Relaxed crystal structures

Y2TiN3 (I4/mmm), relaxed in r2SCAN:
{"group": "I4/mmm", "cell": {"a": 3.343, "c": 13.927}, "sites": [["Y", "4e", 0, 0, 0.3393], ["Ti", "2a", 0, 0, 0], ["N", "2b", 0, 0, 0.5], ["N", "4e", 0, 0, 0.1531]]}
